Relaxed structures from a DFT study of the L12 Al3Sc(111) / 27.7 O atoms per nm² / L12 Al3Sc(111) junction

They can include metastable forms and reference structures, such as a clean host or a free molecule. Learned potentials proposed many of the starting structures, and made any amorphous part.

The stack (Al90O24Sc30), relaxed in r2SCAN under constraints:
144
Lattice="10.0101 0 0 -5.005 8.669 0 0 0 37" pbc="T T F"
Al 1.668 0 6.5
Sc 6.673 0 6.5
Al -0.834 1.445 6.5
Al 4.171 1.445 6.5
Sc 1.668 2.89 6.5
Al 6.673 2.89 6.5
Al -0.834 4.335 6.5
Al 4.171 4.335 6.5
Sc -3.337 5.779 6.5
Al 1.668 5.779 6.5
Al -0.834 7.224 6.5
Al 4.171 7.224 6.5
Sc 3.337 0 8.859
Al 8.342 0 8.859
Al 0.834 1.445 8.859
Al 5.839 1.445 8.859
Sc -1.668 2.89 8.859
Al 3.337 2.89 8.859
Al 0.834 4.335 8.859
Al 5.839 4.335 8.859
Al -1.668 5.779 8.859
Sc 3.337 5.779 8.859
Al -4.171 7.224 8.859
Al 0.834 7.224 8.859
Al 4.994 0 11.24
Sc 10.008 0 11.222
Al 2.507 1.434 11.242
Al 7.512 1.456 11.242
Al -0.011 2.89 11.24
Sc 5.003 2.89 11.222
Al 2.507 4.345 11.242
Al 7.512 4.324 11.242
Sc -0.002 5.779 11.222
Al 4.994 5.779 11.24
Al -2.498 7.235 11.242
Al 2.507 7.213 11.242
Al 1.69 0 13.615
Sc 6.674 0 13.615
Al 4.159 1.425 13.617
Al -0.846 1.465 13.617
Sc 1.668 2.89 13.615
Al 6.695 2.89 13.615
Al -0.846 4.315 13.617
Al 4.159 4.354 13.617
Sc -3.337 5.779 13.615
Al 1.69 5.779 13.615
Al -0.846 7.244 13.617
Al 4.159 7.204 13.617
Al 8.254 0 16.012
Al 5.882 1.369 16.011
Al 0.877 1.52 16.011
Al 3.249 2.89 16.012
Al 0.877 4.259 16.011
Al 5.882 4.41 16.011
Al -1.756 5.779 16.012
Al -4.128 7.149 16.011
Al 0.877 7.3 16.011
O 0 0 16.616
O 5.005 2.89 16.616
O 0 5.779 16.616
O 5.13 0 17.119
O 7.444 1.336 17.119
O 2.439 1.554 17.119
O 0.125 2.89 17.119
O 2.439 4.225 17.119
O -2.567 4.444 17.119
O 5.13 5.779 17.119
O -2.566 7.115 17.119
O 2.439 7.333 17.119
Sc 3.335 0 18.17
Sc 8.341 2.89 18.17
Sc 3.336 5.779 18.17
Sc 6.672 0 18.708
Sc 1.667 2.89 18.708
Sc 6.672 5.779 18.708
O 4.878 0 19.758
O 2.564 1.336 19.758
O 7.569 1.554 19.758
O -0.128 2.89 19.758
O 7.569 4.225 19.758
O 2.564 4.444 19.758
O 4.878 5.779 19.758
O 2.564 7.115 19.758
O -2.441 7.333 19.758
O 10.008 0 20.262
O 5.003 2.89 20.261
O -0.002 5.779 20.261
Al 1.753 0 20.865
Al 4.125 1.369 20.866
Al 9.13 1.52 20.866
Al 6.758 2.89 20.865
Al -0.88 4.259 20.866
Al 4.125 4.41 20.866
Al 1.753 5.779 20.865
Al 4.125 7.149 20.866
Al -0.88 7.3 20.866
Sc 3.334 0 23.262
Al 8.317 0 23.262
Al 5.848 1.425 23.26
Al 0.843 1.465 23.26
Al 3.312 2.89 23.262
Sc 8.339 2.89 23.262
Al 0.843 4.315 23.26
Al 5.848 4.354 23.26
Al -1.693 5.779 23.262
Sc 3.334 5.779 23.262
Al 0.843 7.244 23.26
Al 5.848 7.204 23.26
Al 5.013 0 25.638
Al 7.501 1.434 25.636
Al 2.496 1.456 25.636
Al 0.008 2.89 25.638
Al -2.509 4.345 25.636
Al 2.496 4.324 25.636
Al 5.013 5.779 25.638
Al -2.509 7.213 25.636
Al 2.496 7.235 25.636
Sc -0.001 0 25.655
Sc 5.004 2.89 25.655
Sc -0.001 5.779 25.655
Al 1.666 0 28.018
Sc 6.671 0 28.018
Al 4.168 1.445 28.018
Al 9.173 1.445 28.018
Sc 1.666 2.89 28.018
Al 6.671 2.89 28.018
Al -0.837 4.334 28.018
Al 4.168 4.334 28.018
Al 1.666 5.779 28.018
Sc 6.671 5.779 28.018
Al -0.837 7.224 28.018
Al 4.168 7.224 28.018
Sc 3.334 0 30.377
Al 8.339 0 30.377
Al 0.832 1.445 30.377
Al 5.837 1.445 30.377
Al 3.334 2.89 30.377
Sc 8.339 2.89 30.377
Al 0.832 4.334 30.377
Al 5.837 4.334 30.377
Al -1.671 5.779 30.377
Sc 3.334 5.779 30.377
Al 0.832 7.224 30.377
Al 5.837 7.224 30.377

The stack (Al90O24Sc30), relaxed in r2SCAN under constraints:
144
Lattice="10.0101 0 0 -5.005 8.669 0 0 0 37" pbc="T T F"
Al 1.668 0 6.5
Sc 6.673 0 6.5
Al -0.834 1.445 6.5
Al 4.171 1.445 6.5
Sc 1.668 2.89 6.5
Al 6.673 2.89 6.5
Al -0.834 4.335 6.5
Al 4.171 4.335 6.5
Sc -3.337 5.779 6.5
Al 1.668 5.779 6.5
Al -0.834 7.224 6.5
Al 4.171 7.224 6.5
Sc 3.337 0 8.859
Al 8.342 0 8.859
Al 0.834 1.445 8.859
Al 5.839 1.445 8.859
Sc -1.668 2.89 8.859
Al 3.337 2.89 8.859
Al 0.834 4.335 8.859
Al 5.839 4.335 8.859
Al -1.668 5.779 8.859
Sc 3.337 5.779 8.859
Al -4.171 7.224 8.859
Al 0.834 7.224 8.859
Al 2.49 1.451 11.214
Sc 4.992 2.913 11.172
Al -2.502 4.348 11.213
Al 2.497 4.345 11.247
Sc 0 5.772 11.242
Al 5 5.79 11.245
Al 2.514 7.204 11.233
Sc -5 8.666 11.241
Al 5.001 0.007 11.263
Al 7.502 1.454 11.266
Al -0.016 2.885 11.254
Al -2.49 7.238 11.258
Al 4.145 1.452 13.539
Al 6.677 2.915 13.537
Al 9.168 1.446 13.63
Sc 1.677 2.878 13.637
Al 4.169 4.338 13.61
Al 1.728 5.743 13.629
Sc -3.329 5.765 13.636
Al -0.832 7.235 13.629
Al 4.175 7.155 13.626
Sc 1.715 8.589 13.628
Al -0.861 4.285 13.67
Al -3.279 8.667 13.668
O 5.726 1.639 14.57
Al 0.871 1.543 16.044
Al 0.833 4.277 16.037
Al -1.772 5.796 16.046
Al -4.121 7.198 16.035
Al 0.894 7.291 16.05
Al 3.197 2.978 16.053
Al 5.833 4.499 16.053
Al 3.249 8.651 16.05
Al 5.829 1.461 16.307
O -0.013 0.03 16.658
O 4.953 2.98 16.708
O -0.02 5.805 16.655
O 5.108 0.04 17.143
O 7.424 1.377 17.134
O -2.573 7.143 17.15
O 2.433 1.59 17.153
O 0.105 2.907 17.15
O 2.394 4.271 17.164
O 7.414 4.469 17.162
O 5.112 5.843 17.155
O 2.427 7.358 17.203
Sc 3.301 0.02 18.227
Sc -1.667 2.927 18.228
Sc 3.329 5.795 18.237
Sc 1.654 2.904 18.753
Sc -3.35 5.802 18.753
Sc 1.681 8.654 18.807
O 4.873 0 19.796
O 2.564 1.343 19.79
O 7.574 1.569 19.779
O -0.138 2.912 19.791
O -2.444 4.24 19.807
O 2.563 4.445 19.813
O 4.869 5.773 19.795
O 2.563 7.107 19.821
O -2.441 7.347 19.79
O 5.005 2.888 20.312
O -0.002 5.787 20.319
Al 1.7 0.01 20.949
Al 4.109 1.373 20.91
Al -0.852 1.494 20.948
Al 6.765 2.89 20.91
Al -0.881 4.261 20.916
Al 4.13 4.417 20.912
Al 1.757 5.779 20.927
Al -0.898 7.305 20.91
Al 4.156 7.182 20.963
Al 8.285 0.002 23.247
Al 0.857 1.495 23.245
Al -4.146 7.179 23.247
Sc 3.345 0.003 23.314
Al 5.845 1.43 23.302
Al 3.318 2.892 23.306
Sc 8.332 2.902 23.315
Al 0.84 4.321 23.307
Al 5.846 4.351 23.304
Al -1.687 5.781 23.306
Sc 3.329 5.769 23.323
Al 0.84 7.242 23.308
Sc -0.002 0.002 25.65
Al 5.014 0.002 25.678
Al 7.498 1.435 25.671
Al 2.495 1.459 25.671
Al 0.009 2.892 25.673
Sc 5.004 2.892 25.692
Al -2.511 4.348 25.675
Al 2.494 4.324 25.677
Sc -0.001 5.781 25.693
Al 5.015 5.781 25.675
Al -2.51 7.215 25.671
Al 2.494 7.239 25.673
Al 1.665 0.002 28.05
Sc 6.67 0.002 28.05
Al 4.167 1.447 28.05
Al 9.173 1.447 28.05
Sc 1.665 2.892 28.05
Al 6.67 2.892 28.05
Al -0.838 4.337 28.05
Al 4.167 4.337 28.05
Al 1.665 5.781 28.05
Sc 6.67 5.781 28.05
Al -0.838 7.226 28.05
Al 4.167 7.226 28.05
Sc 3.333 0.002 30.409
Al 8.338 0.002 30.409
Al 0.831 1.447 30.409
Al 5.836 1.447 30.409
Al 3.333 2.892 30.409
Sc 8.338 2.892 30.409
Al 0.831 4.337 30.409
Al 5.836 4.337 30.409
Al -1.672 5.781 30.409
Sc 3.333 5.781 30.409
Al 0.831 7.226 30.409
Al 5.836 7.226 30.409

The stack (Al90O24Sc30), relaxed in r2SCAN under constraints:
144
Lattice="10.0101 0 0 -5.005 8.669 0 0 0 37" pbc="T T F"
Al 1.668 0 6.5
Sc 6.673 0 6.5
Al -0.834 1.445 6.5
Al 4.171 1.445 6.5
Sc 1.668 2.89 6.5
Al 6.673 2.89 6.5
Al -0.834 4.335 6.5
Al 4.171 4.335 6.5
Sc -3.337 5.779 6.5
Al 1.668 5.779 6.5
Al -0.834 7.224 6.5
Al 4.171 7.224 6.5
Sc 3.337 0 8.859
Al 8.342 0 8.859
Al 0.834 1.445 8.859
Al 5.839 1.445 8.859
Sc -1.668 2.89 8.859
Al 3.337 2.89 8.859
Al 0.834 4.335 8.859
Al 5.839 4.335 8.859
Al -1.668 5.779 8.859
Sc 3.337 5.779 8.859
Al -4.171 7.224 8.859
Al 0.834 7.224 8.859
Al 2.492 1.449 11.209
Sc 4.991 2.911 11.168
Al 2.496 4.345 11.242
Al -2.504 4.351 11.206
Al 4.998 5.79 11.236
Al 2.512 7.204 11.225
Sc -5.001 8.665 11.233
Al 4.998 0.007 11.259
Al 7.503 1.453 11.255
Al -0.017 2.884 11.253
Sc -0.002 5.77 11.28
Al -2.489 7.238 11.253
Al 4.154 1.45 13.538
Al 6.682 2.921 13.519
Al 1.722 0.001 13.65
Al 9.178 1.437 13.613
Sc 1.687 2.869 13.612
Al 4.173 4.336 13.599
Sc 6.671 5.77 13.612
Al 4.179 7.16 13.611
Sc 1.72 8.602 13.6
Al -0.877 4.251 13.722
Al 1.756 5.743 13.68
Al -0.849 7.266 13.679
O 5.752 1.649 14.557
Al 0.867 1.558 16.03
Al 3.191 2.984 16.038
Al 0.813 4.329 15.984
Al 5.843 4.503 16.039
Al -1.724 5.791 15.993
Al -4.105 7.197 16.023
Al 0.883 7.222 15.982
Al 3.245 8.641 16.039
Al 5.823 1.458 16.293
O -0.009 0.032 16.629
O 4.953 2.985 16.685
O 5.115 0.051 17.147
O 7.427 1.378 17.107
O 2.434 1.59 17.137
O 0.114 2.908 17.149
O 5.114 5.846 17.139
O -2.573 7.137 17.15
O 2.399 4.263 17.162
O 7.405 4.468 17.153
O 2.436 7.365 17.196
Sc 3.309 0.016 18.202
Sc -1.666 2.931 18.198
Sc 3.326 5.794 18.212
Sc 1.656 2.909 18.727
Sc -3.344 5.798 18.727
Sc 1.67 8.651 18.774
O 2.556 1.342 19.783
O 7.572 1.56 19.764
O -0.133 2.901 19.788
O -2.442 4.237 19.788
O 2.563 4.446 19.798
O 4.875 5.78 19.788
O 2.56 7.115 19.818
O -2.448 7.343 19.79
O -0.134 8.665 19.784
O 10.003 0.002 20.292
O 5.003 2.888 20.287
O -0.003 5.784 20.289
Al 1.748 0.008 20.898
Al 4.118 1.373 20.896
Al -0.881 1.527 20.891
Al 6.758 2.895 20.891
Al -0.884 4.266 20.899
Al 4.126 4.409 20.896
Al 1.75 5.771 20.911
Al 4.133 7.146 20.91
Al -0.888 7.3 20.896
Sc 3.332 0.001 23.291
Al 5.847 1.423 23.287
Al 0.84 1.465 23.289
Al 3.311 2.889 23.292
Sc 8.336 2.888 23.289
Al 0.841 4.314 23.292
Al 5.847 4.353 23.29
Al -1.694 5.78 23.292
Sc 3.335 5.777 23.299
Al 0.842 7.243 23.294
Al 5.848 7.204 23.292
Al 3.31 8.668 23.294
Al 5.012 0 25.669
Sc 10.008 -0.001 25.686
Al 7.499 1.433 25.666
Al 2.494 1.455 25.666
Al 0.006 2.889 25.668
Sc 5.003 2.889 25.685
Al 2.494 4.323 25.668
Al 7.499 4.344 25.665
Sc -0.002 5.779 25.686
Al 5.013 5.779 25.67
Al -2.51 7.213 25.667
Al 2.494 7.235 25.668
Al 1.664 -0.001 28.049
Sc 6.669 -0.001 28.049
Al 4.167 1.444 28.049
Al 9.172 1.444 28.049
Sc 1.664 2.889 28.049
Al 6.669 2.889 28.049
Al -0.838 4.334 28.049
Al 4.167 4.334 28.049
Al 1.664 5.779 28.049
Sc 6.669 5.779 28.049
Al -0.838 7.224 28.049
Al 4.167 7.224 28.049
Sc 3.332 -0.001 30.408
Al 8.338 -0.001 30.408
Al 0.83 1.444 30.408
Al 5.835 1.444 30.408
Al 3.332 2.889 30.408
Sc 8.338 2.889 30.408
Al 0.83 4.334 30.408
Al 5.835 4.334 30.408
Al -1.673 5.779 30.408
Sc 3.332 5.779 30.408
Al 0.83 7.224 30.408
Al 5.835 7.224 30.408

The stack (Al90O24Sc30), relaxed in r2SCAN under constraints:
144
Lattice="10.0101 0 0 -5.005 8.669 0 0 0 37" pbc="T T F"
Al 1.668 0 6.5
Sc 6.673 0 6.5
Al -0.834 1.445 6.5
Al 4.171 1.445 6.5
Sc 1.668 2.89 6.5
Al 6.673 2.89 6.5
Al -0.834 4.335 6.5
Al 4.171 4.335 6.5
Sc -3.337 5.779 6.5
Al 1.668 5.779 6.5
Al -0.834 7.224 6.5
Al 4.171 7.224 6.5
Sc 3.337 0 8.859
Al 8.342 0 8.859
Al 0.834 1.445 8.859
Al 5.839 1.445 8.859
Sc -1.668 2.89 8.859
Al 3.337 2.89 8.859
Al 0.834 4.335 8.859
Al 5.839 4.335 8.859
Al -1.668 5.779 8.859
Sc 3.337 5.779 8.859
Al -4.171 7.224 8.859
Al 0.834 7.224 8.859
Sc -0.001 0.001 11.232
Al 2.511 1.434 11.237
Al 7.517 1.465 11.247
Al -0.01 2.89 11.232
Sc 5.006 2.892 11.222
Al 7.508 4.329 11.231
Al 2.505 4.35 11.243
Sc -0.004 5.779 11.205
Al 4.992 5.783 11.238
Al -2.493 7.24 11.246
Al 2.503 7.218 11.248
Al -0.003 8.667 11.245
Al 1.707 0.006 13.62
Sc 6.712 0.036 13.626
Al 4.17 1.416 13.612
Al -0.833 1.475 13.641
Sc 1.674 2.881 13.605
Al 6.697 2.9 13.628
Al -0.858 4.318 13.581
Al 4.155 4.352 13.607
Al 1.666 5.785 13.622
Sc 6.655 5.787 13.609
Al -0.823 7.233 13.64
Al 4.147 7.203 13.633
Al 0.822 4.185 15.947
Al 5.922 1.393 16.038
Al 0.907 1.517 16.021
Al 3.247 2.953 16.004
Al 5.801 4.429 16.008
Al -1.856 5.735 16.004
Al 5.854 7.155 15.989
Al 8.292 0.021 16.109
Sc 0.898 7.168 16.202
O 0.039 0.008 16.635
O 4.991 2.889 16.601
O -0.178 5.526 16.676
O 2.449 1.637 17.119
O 0.14 2.856 17.137
O 2.503 4.346 17.096
O 7.306 4.468 17.14
O 5.003 5.771 17.098
O -2.601 7.142 17.129
O 5.139 0.105 17.223
O 7.489 1.378 17.167
O 2.61 7.283 17.384
Al 3.399 5.744 18.047
Sc 3.295 0.114 18.19
Sc -1.683 3.021 18.171
Sc 1.633 3.068 18.687
Sc -3.421 5.929 18.698
Sc 6.644 0.191 18.824
O 2.514 4.797 19.57
O 4.689 6.053 19.587
O 4.789 0.224 19.797
O 2.498 1.547 19.764
O 7.512 1.81 19.778
O -0.163 3.135 19.758
O -2.495 4.454 19.776
O -2.537 7.53 19.762
O 2.401 7.502 20.04
O 4.92 3.147 20.238
O -0.072 0.252 20.264
O -0.084 6.022 20.261
Al 4.029 4.678 20.804
Al 1.674 6.022 20.827
Al 4.049 7.396 20.826
Al 1.68 0.216 20.866
Al 4.054 1.608 20.865
Al -0.928 1.77 20.891
Al 6.683 3.134 20.868
Al -0.938 4.492 20.86
Al -0.97 7.52 20.893
Al 5.791 1.63 23.243
Al 3.248 3.098 23.243
Al 0.783 4.534 23.24
Al 5.79 4.566 23.244
Sc 3.283 5.97 23.243
Al -4.232 7.418 23.24
Sc 3.266 0.213 23.269
Al 8.256 0.205 23.286
Al 0.779 1.677 23.27
Sc -1.73 3.106 23.267
Al -1.753 5.994 23.271
Al 0.786 7.451 23.287
Al 4.954 0.207 25.637
Al 7.441 1.641 25.635
Al 2.436 1.666 25.634
Al -0.052 3.099 25.638
Sc 4.944 3.097 25.644
Al 2.436 4.532 25.626
Al -2.572 4.554 25.634
Al 4.953 5.986 25.628
Al -2.57 7.422 25.636
Al 2.44 7.436 25.637
Sc -0.058 0.208 25.659
Sc -0.063 5.984 25.66
Al 1.605 0.21 28.016
Sc 6.61 0.21 28.016
Al -0.898 1.654 28.016
Al 4.107 1.654 28.016
Sc 1.605 3.099 28.016
Al 6.61 3.099 28.016
Al -0.898 4.544 28.016
Al 4.107 4.544 28.016
Sc -3.4 5.989 28.016
Al 1.605 5.989 28.016
Al -0.898 7.434 28.016
Al 4.107 7.434 28.016
Sc 3.273 0.21 30.375
Al 8.278 0.21 30.375
Al 0.771 1.654 30.375
Al 5.776 1.654 30.375
Sc -1.732 3.099 30.375
Al 3.273 3.099 30.375
Al 0.771 4.544 30.375
Al 5.776 4.544 30.375
Al -1.732 5.989 30.375
Sc 3.273 5.989 30.375
Al -4.234 7.434 30.375
Al 0.771 7.434 30.375

The stack (Al90O24Sc30), relaxed in r2SCAN under constraints:
144
Lattice="10.0101 0 0 -5.005 8.669 0 0 0 37" pbc="T T F"
Al 1.668 0 6.5
Sc 6.673 0 6.5
Al -0.834 1.445 6.5
Al 4.171 1.445 6.5
Sc 1.668 2.89 6.5
Al 6.673 2.89 6.5
Al -0.834 4.335 6.5
Al 4.171 4.335 6.5
Sc -3.337 5.779 6.5
Al 1.668 5.779 6.5
Al -0.834 7.224 6.5
Al 4.171 7.224 6.5
Sc 3.337 0 8.859
Al 8.342 0 8.859
Al 0.834 1.445 8.859
Al 5.839 1.445 8.859
Sc -1.668 2.89 8.859
Al 3.337 2.89 8.859
Al 0.834 4.335 8.859
Al 5.839 4.335 8.859
Al -1.668 5.779 8.859
Sc 3.337 5.779 8.859
Al -4.171 7.224 8.859
Al 0.834 7.224 8.859
Al 4.988 0 11.243
Sc 10.007 -0.001 11.226
Al 2.507 1.435 11.236
Al 7.509 1.452 11.236
Al -0.026 2.89 11.235
Sc 5.007 2.888 11.199
Al -2.501 4.33 11.246
Al 2.508 4.344 11.235
Sc -0.003 5.778 11.233
Al 4.996 5.777 11.249
Al 2.508 7.211 11.239
Al -2.501 7.232 11.25
Al 1.696 0.003 13.619
Al 4.151 1.446 13.608
Al 9.152 1.452 13.622
Sc 1.605 2.894 13.583
Al 6.686 2.892 13.598
Al -0.863 4.326 13.648
Al 4.163 4.341 13.595
Al 1.703 5.778 13.619
Al 4.164 7.193 13.628
Al -0.848 7.254 13.634
Sc 1.673 8.661 13.611
Sc -3.323 5.778 13.658
Al 8.284 0.01 16.008
Al 6.003 1.402 15.974
Al 0.794 1.545 16.029
Al 0.773 4.273 16.01
Al 5.888 7.124 16.037
Al 0.866 7.36 16.029
Sc 3.316 2.95 16.099
Al 6.035 4.405 16.096
Al -1.735 5.79 16.092
O 0.006 5.839 16.633
O 5.015 8.64 16.615
O 5.255 2.891 16.684
O 5.137 0.081 17.13
O 7.582 1.407 17.108
O -0.034 2.885 17.118
O 2.422 7.411 17.13
O 2.28 1.567 17.211
O 2.277 4.333 17.206
O 5.134 5.751 17.16
O -2.555 7.128 17.158
O -2.448 4.378 17.309
Al 8.355 2.85 18.036
Sc 3.288 0.085 18.194
Sc 3.275 5.885 18.202
Sc 6.618 0.162 18.696
Sc 1.531 3.025 18.744
Sc -3.403 5.904 18.785
O 7.475 1.881 19.572
O -0.355 3.13 19.608
O 4.805 0.194 19.765
O 2.471 1.524 19.803
O 2.449 4.609 19.792
O 4.765 5.977 19.78
O 2.467 7.295 19.771
O -2.538 7.536 19.776
O -2.63 4.559 20.004
O -0.123 0.224 20.244
O 4.881 3.09 20.271
O -0.102 5.989 20.272
Al 8.994 1.753 20.81
Al 6.642 3.099 20.825
Al -1 4.473 20.838
Al 1.641 0.193 20.873
Al 4.032 1.558 20.874
Al 4.012 4.599 20.899
Al 1.65 5.966 20.877
Al 4.027 7.351 20.872
Al -0.969 7.502 20.897
Al 8.219 0.173 23.249
Al 5.753 1.605 23.247
Sc -1.759 3.045 23.247
Al 0.742 4.49 23.25
Al -4.253 7.374 23.249
Sc 3.241 0.176 23.275
Al 0.75 1.64 23.251
Al 3.217 3.066 23.281
Al 5.756 4.524 23.286
Al -1.786 5.946 23.289
Sc 3.237 5.957 23.275
Al 0.746 7.418 23.277
Al 4.92 0.172 25.644
Al 2.4 1.627 25.641
Al 7.408 1.605 25.632
Al -0.086 3.06 25.634
Al -2.599 4.51 25.642
Al 2.401 4.496 25.643
Al 4.921 5.95 25.643
Al -2.603 7.383 25.641
Al 2.403 7.408 25.64
Sc -0.095 0.171 25.65
Sc 4.91 3.058 25.665
Sc -0.092 5.95 25.665
Al 1.572 0.172 28.022
Sc 6.577 0.172 28.022
Al -0.931 1.617 28.022
Al 4.074 1.617 28.022
Sc 1.572 3.062 28.022
Al 6.577 3.062 28.022
Al -0.931 4.507 28.022
Al 4.074 4.507 28.022
Sc -3.434 5.952 28.022
Al 1.572 5.952 28.022
Al -0.931 7.397 28.022
Al 4.074 7.397 28.022
Sc 3.24 0.172 30.381
Al 8.245 0.172 30.381
Al 0.737 1.617 30.381
Al 5.742 1.617 30.381
Sc -1.765 3.062 30.381
Al 3.24 3.062 30.381
Al 0.737 4.507 30.381
Al 5.742 4.507 30.381
Al -1.765 5.952 30.381
Sc 3.24 5.952 30.381
Al -4.268 7.397 30.381
Al 0.737 7.397 30.381

The stack (Al90O24Sc30), relaxed in r2SCAN under constraints:
144
Lattice="10.0101 0 0 -5.005 8.669 0 0 0 37" pbc="T T F"
Al 1.668 0 6.5
Sc 6.673 0 6.5
Al -0.834 1.445 6.5
Al 4.171 1.445 6.5
Sc 1.668 2.89 6.5
Al 6.673 2.89 6.5
Al -0.834 4.335 6.5
Al 4.171 4.335 6.5
Sc -3.337 5.779 6.5
Al 1.668 5.779 6.5
Al -0.834 7.224 6.5
Al 4.171 7.224 6.5
Sc 3.337 0 8.859
Al 8.342 0 8.859
Al 0.834 1.445 8.859
Al 5.839 1.445 8.859
Sc -1.668 2.89 8.859
Al 3.337 2.89 8.859
Al 0.834 4.335 8.859
Al 5.839 4.335 8.859
Al -1.668 5.779 8.859
Sc 3.337 5.779 8.859
Al -4.171 7.224 8.859
Al 0.834 7.224 8.859
Al 4.998 0.004 11.228
Al 2.509 1.442 11.225
Al 7.514 1.448 11.225
Al -0.007 2.886 11.228
Al -2.496 4.323 11.218
Al 2.502 4.34 11.225
Al 4.991 5.779 11.222
Al -2.496 7.235 11.218
Al 2.502 7.219 11.225
Sc 10.007 0.002 11.267
Sc 5.002 2.887 11.267
Sc 0.001 5.779 11.267
Al 1.659 0.007 13.609
Sc 6.677 0 13.575
Sc 1.672 2.889 13.575
Al 6.664 2.882 13.609
Al -0.823 4.335 13.609
Al 4.17 4.325 13.609
Sc -3.333 5.779 13.557
Al -0.823 7.223 13.609
Al 4.17 7.234 13.609
Al 4.164 1.43 13.672
Al -0.841 1.46 13.672
Al 1.683 5.779 13.672
Al 0.91 1.253 15.948
Al 5.915 1.637 15.948
Al 3.473 3.049 15.948
Al -2.429 4.215 15.883
Al 0.635 4.368 15.948
Al 4.872 5.779 15.883
Al 0.635 7.19 15.948
Al -2.429 7.343 15.883
Al 3.473 8.51 15.948
O -3.332 5.779 16.287
O 6.678 0 16.4
O 1.673 2.89 16.4
O 6.791 2.907 16.991
O -0.901 4.246 16.992
O 4.135 4.441 16.992
O 4.135 7.118 16.992
O -0.901 7.313 16.992
O -3.219 8.652 16.991
O -0.634 1.108 17.055
O 4.37 1.782 17.055
O 1.284 5.779 17.055
Sc 3.446 0.181 18.241
Sc -1.559 2.708 18.241
Sc 3.132 5.78 18.241
Sc 5.086 3.022 18.648
Sc -0.147 5.78 18.649
Sc -4.924 8.537 18.648
O 1.847 0.043 19.68
O -0.83 1.446 19.729
O 4.175 1.444 19.729
O 6.852 2.847 19.68
O -0.879 4.162 19.68
O 4.052 4.464 19.68
O 1.674 5.78 19.73
O 4.052 7.095 19.68
O -0.879 7.397 19.68
O 6.679 0 20.21
O 1.674 2.89 20.21
O -3.331 5.78 20.156
Al -2.447 4.249 20.832
Al 4.911 5.78 20.831
Al -2.447 7.31 20.832
Al 4.947 0.042 20.874
Al 2.577 1.411 20.875
Al 7.582 1.479 20.875
Al -0.059 2.848 20.874
Al 2.504 4.411 20.875
Al 2.504 7.148 20.875
Sc 3.344 0.001 23.214
Al 0.83 1.424 23.229
Al 5.835 1.467 23.229
Sc -1.661 2.889 23.214
Al 3.364 2.892 23.231
Al 5.832 4.313 23.191
Al 0.825 4.354 23.229
Al -1.639 5.78 23.193
Sc 3.342 5.78 23.214
Al -4.178 7.246 23.191
Al 0.825 7.205 23.229
Al 3.364 8.667 23.231
Sc 6.677 0 25.612
Al -0.825 1.435 25.597
Al 4.18 1.455 25.597
Sc 1.672 2.89 25.611
Al 6.669 2.892 25.595
Al -0.826 4.346 25.593
Al 4.181 4.325 25.592
Sc -3.334 5.78 25.59
Al 1.664 5.78 25.599
Al -0.826 7.213 25.593
Al 4.181 7.234 25.592
Al -3.341 8.667 25.595
Sc 0.006 0 27.972
Al 5.011 0 27.972
Al 2.509 1.445 27.972
Al 7.514 1.445 27.972
Al 0.006 2.89 27.972
Sc 5.011 2.89 27.972
Al -2.497 4.335 27.972
Al 2.509 4.335 27.972
Sc 0.006 5.78 27.972
Al 5.011 5.78 27.972
Al -2.497 7.224 27.972
Al 2.509 7.224 27.972
Sc 3.343 0 30.332
Al 8.348 0 30.332
Al 0.84 1.445 30.332
Al 5.845 1.445 30.332
Sc -1.662 2.89 30.332
Al 3.343 2.89 30.332
Al 0.84 4.335 30.332
Al 5.845 4.335 30.332
Al -1.662 5.78 30.332
Sc 3.343 5.78 30.332
Al -4.165 7.224 30.332
Al 0.84 7.224 30.332
